Relaxed structures from a DFT study of Al(N(CH3)2)2Cl adsorbed on Al/Co-terminated CoAl(110)

They can include metastable forms and reference structures, such as a clean host or a free molecule. Learned potentials proposed many of the starting structures, and made any amorphous part.

A slab (Al33C4ClCo32H12N2), relaxed in rev-vdW-DF2 with the first 32 atoms held:
84
Lattice="9.8332 0 0 -3.2777 9.2708 0 0 0 22.5" pbc="T T F"
Al 0 0 6
Co 2.458 0 6
Al 4.917 0 6
Co 7.375 0 6
Co -0.819 2.318 6
Al 1.639 2.318 6
Co 4.097 2.318 6
Al 6.555 2.318 6
Al -1.639 4.635 6
Co 0.819 4.635 6
Al 3.278 4.635 6
Co 5.736 4.635 6
Co -2.458 6.953 6
Al 0 6.953 6
Co 2.458 6.953 6
Al 4.917 6.953 6
Co 0.819 1.159 8.007
Al 3.278 1.159 8.007
Co 5.736 1.159 8.007
Al 8.194 1.159 8.007
Al 0 3.477 8.007
Co 2.458 3.477 8.007
Al 4.917 3.477 8.007
Co 7.375 3.477 8.007
Co -0.819 5.794 8.007
Al 1.639 5.794 8.007
Co 4.097 5.794 8.007
Al 6.555 5.794 8.007
Al -1.639 8.112 8.007
Co 0.819 8.112 8.007
Al 3.278 8.112 8.007
Co 5.736 8.112 8.007
Co 2.436 0.016 10.001
Al 4.915 0 10
Co -0.795 2.301 10.011
Co 4.093 2.324 9.98
Al 6.549 2.322 10.006
Al -1.639 4.636 10
Co 0.822 4.633 9.985
Al 3.275 4.638 10.008
Co 5.728 4.638 9.98
Al 0.003 6.951 10.003
Co 2.461 6.952 9.985
Co 7.353 6.969 10.001
Co 4.121 9.253 10.011
Al -0.001 0.001 10.11
Al 1.633 2.314 10.06
Al 4.918 6.959 10.06
Co 5.717 1.157 11.921
Co 2.474 3.519 11.945
Co 7.37 3.495 11.921
Co -0.836 5.804 11.92
Co 4.062 5.766 11.945
Co 0.804 8.124 11.92
Al 8.14 1.197 12.019
Al -1.622 8.1 12.025
Al 3.307 1.179 12.053
Al -0.014 3.523 12.077
Al 4.924 3.471 12.139
Al 1.608 5.816 12.137
Al 6.546 5.76 12.053
Al 3.229 8.11 12.077
Co 0.845 1.201 12.262
Co 5.704 8.074 12.261
Al 9.366 0.33 14.233
N 1.197 1.202 14.383
N 5.821 7.741 14.382
H -1.978 7.075 14.533
H -0.777 8.776 14.537
H 0.249 3.09 14.724
H 2.039 3.137 14.678
H 4.278 6.3 14.675
H 3.725 8.003 14.725
H 3.288 1.069 14.809
H 6.642 5.813 14.809
C 2.352 0.502 14.974
C 1.162 2.546 15.001
C 6.867 6.885 14.973
C 4.542 7.324 15
Cl 7.95 1.329 15.528
H 2.213 0.399 16.067
H 1.176 2.455 16.103
H 6.921 7.052 16.066
H 4.634 7.339 16.102

A slab (Al33C4ClCo32H12N2), relaxed in rev-vdW-DF2 with the first 32 atoms held:
84
Lattice="9.8332 0 0 -3.2777 9.2708 0 0 0 22.5" pbc="T T F"
Al 0 0 6
Co 2.458 0 6
Al 4.917 0 6
Co 7.375 0 6
Co -0.819 2.318 6
Al 1.639 2.318 6
Co 4.097 2.318 6
Al 6.555 2.318 6
Al -1.639 4.635 6
Co 0.819 4.635 6
Al 3.278 4.635 6
Co 5.736 4.635 6
Co -2.458 6.953 6
Al 0 6.953 6
Co 2.458 6.953 6
Al 4.917 6.953 6
Co 0.819 1.159 8.007
Al 3.278 1.159 8.007
Co 5.736 1.159 8.007
Al 8.194 1.159 8.007
Al 0 3.477 8.007
Co 2.458 3.477 8.007
Al 4.917 3.477 8.007
Co 7.375 3.477 8.007
Co -0.819 5.794 8.007
Al 1.639 5.794 8.007
Co 4.097 5.794 8.007
Al 6.555 5.794 8.007
Al -1.639 8.112 8.007
Co 0.819 8.112 8.007
Al 3.278 8.112 8.007
Co 5.736 8.112 8.007
Al 0.008 0.011 9.996
Co 2.457 0.004 10
Al 4.917 -0.001 10.013
Co -0.815 2.318 10
Al 1.64 2.32 10.022
Co 4.093 2.317 9.992
Al 6.556 2.316 10.008
Al -1.64 4.636 10.013
Co 0.821 4.631 9.992
Al 3.276 4.633 9.999
Co 5.748 4.645 10.02
Al 4.912 6.947 10.021
Co 7.364 6.942 10.014
Al -0.002 6.954 10.008
Co 2.464 6.968 10.02
Co 4.091 9.257 10.014
Co 5.738 1.144 11.919
Co 0.82 1.159 11.941
Co 2.467 3.489 11.939
Co 7.375 3.486 11.928
Co -0.834 5.792 11.919
Co 4.083 5.774 11.902
Co 0.829 8.116 11.928
Co 5.744 8.123 11.916
Al 8.189 1.143 12.11
Al 3.281 1.162 12.132
Al 0.002 3.481 12.132
Al 4.927 3.466 12.106
Al 1.625 5.8 12.106
Al -1.652 8.102 12.11
Al 6.55 5.81 12.508
Al 3.295 8.112 12.508
Al 5.551 7.851 14.262
N 6.386 6.076 14.545
N 3.599 8.045 14.545
H 4.658 4.84 14.718
H 3.012 6.002 14.716
H 7.046 0.896 14.753
H -1.503 6.945 14.752
H 5.43 0.23 15.108
H -1.591 5.199 15.108
C 6.514 0.049 15.212
H 6.182 4.06 15.195
C 5.619 5.011 15.223
C -2.124 6.161 15.211
C 2.852 6.965 15.222
H 1.767 7.178 15.193
Cl 6.474 9.156 15.741
H 6.782 0.019 16.281
H 5.429 5.27 16.28
H -2.241 6.403 16.28
H 3.159 6.872 16.279

A slab (Al33C4ClCo32H12N2), relaxed in rev-vdW-DF2 with the first 32 atoms held:
84
Lattice="9.8332 0 0 -3.2777 9.2708 0 0 0 22.5" pbc="T T F"
Al 0 0 6
Co 2.458 0 6
Al 4.917 0 6
Co 7.375 0 6
Co -0.819 2.318 6
Al 1.639 2.318 6
Co 4.097 2.318 6
Al 6.555 2.318 6
Al -1.639 4.635 6
Co 0.819 4.635 6
Al 3.278 4.635 6
Co 5.736 4.635 6
Co -2.458 6.953 6
Al 0 6.953 6
Co 2.458 6.953 6
Al 4.917 6.953 6
Co 0.819 1.159 8.007
Al 3.278 1.159 8.007
Co 5.736 1.159 8.007
Al 8.194 1.159 8.007
Al 0 3.477 8.007
Co 2.458 3.477 8.007
Al 4.917 3.477 8.007
Co 7.375 3.477 8.007
Co -0.819 5.794 8.007
Al 1.639 5.794 8.007
Co 4.097 5.794 8.007
Al 6.555 5.794 8.007
Al -1.639 8.112 8.007
Co 0.819 8.112 8.007
Al 3.278 8.112 8.007
Co 5.736 8.112 8.007
Co 2.457 0.008 9.982
Al 1.632 2.312 10.026
Co 4.089 2.315 9.994
Al 6.548 2.317 10.018
Co 9.001 2.3 10.023
Al -1.633 4.636 9.978
Co 0.825 4.636 9.989
Al 3.274 4.628 10.008
Co 5.722 4.64 9.975
Co 2.468 6.947 9.992
Al 0.011 6.956 10.008
Co 7.366 6.964 9.999
Al 1.638 9.266 9.994
Co 7.407 0.006 10.05
Al 4.921 6.967 10.057
Al 6.544 9.263 10.077
Co 5.694 1.129 11.912
Co 2.464 3.48 11.943
Co 7.37 3.538 11.886
Co -0.83 5.78 11.903
Co 4.067 5.753 11.938
Co 0.843 8.128 11.929
Co 0.794 1.125 12.002
Al 6.54 5.779 12.04
Al -1.581 8.125 12.04
Al 0.021 3.465 12.088
Al 4.922 3.451 12.122
Al 1.614 5.798 12.137
Al 3.28 8.106 12.075
Al 3.243 1.16 12.176
Co 5.758 8.071 12.212
Al 8.121 1.282 12.394
Al 0.007 0.336 14.222
N 6.018 7.76 14.305
N 8.26 1.456 14.463
H -1.728 7.239 14.461
H -0.159 3.062 14.633
H 6.98 5.863 14.606
H 6.47 0.3 14.653
H 3.909 7.804 14.671
H 7.955 3.546 14.787
H 4.651 6.198 14.774
C 7.12 6.936 14.85
C 8.691 2.758 15.026
C 4.807 7.271 14.994
C 7.026 1.082 15.186
H 6.355 1.956 15.242
Cl 1.386 0.697 15.856
H 7.153 7.038 15.949
H 8.797 2.678 16.122
H 4.915 7.389 16.09
H 7.244 0.744 16.215

A slab (Al33C4ClCo32H12N2), relaxed in rev-vdW-DF2 with the first 32 atoms held:
84
Lattice="9.8332 0 0 -3.2777 9.2708 0 0 0 22.5" pbc="T T F"
Al 0 0 6
Co 2.458 0 6
Al 4.917 0 6
Co 7.375 0 6
Co -0.819 2.318 6
Al 1.639 2.318 6
Co 4.097 2.318 6
Al 6.555 2.318 6
Al -1.639 4.635 6
Co 0.819 4.635 6
Al 3.278 4.635 6
Co 5.736 4.635 6
Co -2.458 6.953 6
Al 0 6.953 6
Co 2.458 6.953 6
Al 4.917 6.953 6
Co 0.819 1.159 8.007
Al 3.278 1.159 8.007
Co 5.736 1.159 8.007
Al 8.194 1.159 8.007
Al 0 3.477 8.007
Co 2.458 3.477 8.007
Al 4.917 3.477 8.007
Co 7.375 3.477 8.007
Co -0.819 5.794 8.007
Al 1.639 5.794 8.007
Co 4.097 5.794 8.007
Al 6.555 5.794 8.007
Al -1.639 8.112 8.007
Co 0.819 8.112 8.007
Al 3.278 8.112 8.007
Co 5.736 8.112 8.007
Al 0.004 0 10.004
Co 2.46 0 9.982
Al 4.924 0.001 10.013
Co -0.814 2.315 9.979
Al 1.641 2.316 10.002
Co 4.099 2.32 9.995
Al 6.557 2.323 10.002
Co 0.829 4.644 10.033
Al 3.269 4.635 10.02
Co 5.729 4.639 9.988
Al 8.189 4.632 10.002
Al 0.003 6.948 10.014
Al 4.913 6.96 10.026
Co 7.372 6.953 9.996
Co 4.094 9.258 10.035
Co 2.459 6.953 10.051
Co 0.84 1.15 11.919
Co 5.751 1.186 11.921
Co 2.47 3.437 11.926
Co 7.369 3.482 11.928
Co -0.842 5.772 11.918
Co 4.084 5.794 11.95
Co 0.856 8.091 11.911
Co 5.787 8.114 11.935
Al 3.303 1.131 12.109
Al 8.208 1.188 12.073
Al -0.018 3.457 12.081
Al 6.525 5.774 12.144
Al -1.595 8.101 12.101
Al 4.922 3.507 12.152
Al 1.608 5.764 12.425
Al 3.299 8.15 12.42
H 5.793 7.991 14.135
H 2.505 3.5 14.289
Al 3.645 6.111 14.285
N 3.673 8.07 14.45
N 1.784 5.508 14.464
H 8.451 0.298 14.724
H 0.794 3.643 14.794
C 5.047 8.475 14.809
C 1.797 4.096 14.901
H 0.566 7.207 14.858
H 1.719 8.734 14.968
H -0.183 5.652 15.242
H 6.284 0.636 15.274
C 0.767 6.213 15.274
C 2.751 8.834 15.318
H 5.299 8.168 15.84
Cl 4.807 5.274 15.908
H 2.113 4.012 15.956
H 1.083 6.307 16.328
H 2.82 8.501 16.369

A slab (Al33C4ClCo32H12N2), relaxed in rev-vdW-DF2 with the first 32 atoms held:
84
Lattice="9.8332 0 0 -3.2777 9.2708 0 0 0 22.5" pbc="T T F"
Al 0 0 6
Co 2.458 0 6
Al 4.917 0 6
Co 7.375 0 6
Co -0.819 2.318 6
Al 1.639 2.318 6
Co 4.097 2.318 6
Al 6.555 2.318 6
Al -1.639 4.635 6
Co 0.819 4.635 6
Al 3.278 4.635 6
Co 5.736 4.635 6
Co -2.458 6.953 6
Al 0 6.953 6
Co 2.458 6.953 6
Al 4.917 6.953 6
Co 0.819 1.159 8.007
Al 3.278 1.159 8.007
Co 5.736 1.159 8.007
Al 8.194 1.159 8.007
Al 0 3.477 8.007
Co 2.458 3.477 8.007
Al 4.917 3.477 8.007
Co 7.375 3.477 8.007
Co -0.819 5.794 8.007
Al 1.639 5.794 8.007
Co 4.097 5.794 8.007
Al 6.555 5.794 8.007
Al -1.639 8.112 8.007
Co 0.819 8.112 8.007
Al 3.278 8.112 8.007
Co 5.736 8.112 8.007
Co 2.434 0.014 10.003
Co -0.797 2.314 10.002
Co 4.1 2.316 9.99
Al 6.545 2.326 10.017
Al -1.638 4.642 10.014
Co 0.824 4.637 9.982
Al 3.276 4.636 10.005
Co 5.739 4.636 9.992
Co 2.456 6.947 9.978
Al -0.001 6.95 10.001
Al 4.918 6.957 10.044
Co 7.352 6.969 10.003
Al 1.632 9.268 10.01
Co 4.103 9.256 10.001
Al 0.002 0.002 10.087
Al 1.637 2.314 10.059
Al 8.147 1.201 11.941
Co 2.478 3.52 11.944
Co -0.826 5.821 11.929
Co 4.068 5.771 11.933
Co 0.788 8.108 11.919
Co 5.708 1.155 11.971
Co 7.367 3.501 11.97
Al -1.634 8.097 12.047
Al 3.288 1.173 12.053
Al 0.007 3.533 12.055
Al 4.91 3.486 12.119
Al 6.556 5.781 12.074
Al 3.215 8.081 12.056
Co 5.683 8.133 12.149
Al 1.615 5.812 12.158
Co 0.826 1.193 12.255
H 6.031 0.999 13.955
H 7.427 3.188 13.971
Al 9.257 0.473 14.2
N 1.173 1.113 14.417
Cl 5.763 7.591 14.645
H -1.325 8.398 14.639
H 3.175 0.415 14.723
H 0.772 3.195 14.671
H 2.476 2.75 14.813
C 2.134 0.152 14.992
C 6.546 0.777 14.969
N 7.849 1.372 15.036
C 1.448 2.418 15.046
C 7.748 2.803 15.011
H 3.299 8.954 15.066
H -1.139 3.305 15.243
H 5.86 1.201 15.726
H 6.964 3.169 15.698
H 2.051 0.155 16.096
H 1.34 2.344 16.146
